Relaxed point defects in YPdGa (Pnma)

Each is one defect in a periodic cell, named by the atoms that it adds and removes. Nearby atoms may have rearranged, and its site needn't be the most stable one. Unless it was free, the lattice is the bulk crystal's, which may come from another functional.

One Y vacancy (Ga16Pd16Y15), relaxed in r2SCAN:
47
Lattice="-6.9858 0 7.5476 6.9858 -8.92 0 13.9716 -17.84 15.0951" pbc="T T T"
Ga 5.833 -9.985 3.137
Ga 1.216 -3.38 4.342
Pd 5.489 -7.805 4.538
Pd -1.462 -3.349 4.476
Y 3.365 -5.593 5.264
Y -3.621 -1.097 5.264
Y 6.857 -10.032 6.026
Y -0.134 -5.654 6.13
Pd 8.982 -12.25 6.803
Pd 2.085 -7.805 6.873
Ga -2.259 -3.329 6.937
Ga 4.732 -7.805 6.986
Ga 9.247 -14.464 8.119
Ga 2.261 -10.066 8.119
Pd 4.995 -10.034 8.267
Pd -2.067 -5.537 8.268
Y 7.106 -12.211 9.024
Y 10.503 -16.725 9.787
Y 3.629 -12.289 9.813
Pd 8.474 -14.46 10.561
Pd 1.488 -10.07 10.561
Ga -1.153 -5.625 10.684
Ga 12.727 -18.926 10.763
Ga 1.122 -7.805 11.737
Ga 15.187 -21.15 11.889
Pd 5.524 -12.261 12.024
Pd 12.451 -16.725 12.078
Y 10.338 -14.498 12.777
Y 3.352 -10.032 12.777
Y 6.857 -14.498 13.574
Y 13.837 -18.876 13.678
Pd 8.913 -16.725 14.298
Pd 15.967 -21.2 14.351
Ga 11.665 -16.725 14.549
Ga 4.727 -12.281 14.484
Ga 16.229 -23.445 15.646
Ga 9.243 -18.925 15.646
Pd 11.904 -18.994 15.815
Pd 4.995 -14.496 15.815
Y 14.091 -21.239 16.571
Y 7.113 -16.725 16.598
Y 17.693 -25.645 17.382
Y 10.615 -21.161 17.361
Pd 15.469 -23.439 18.137
Pd 8.484 -18.931 18.137
Ga 5.742 -14.524 18.31
Ga 15.21 -25.645 19.476
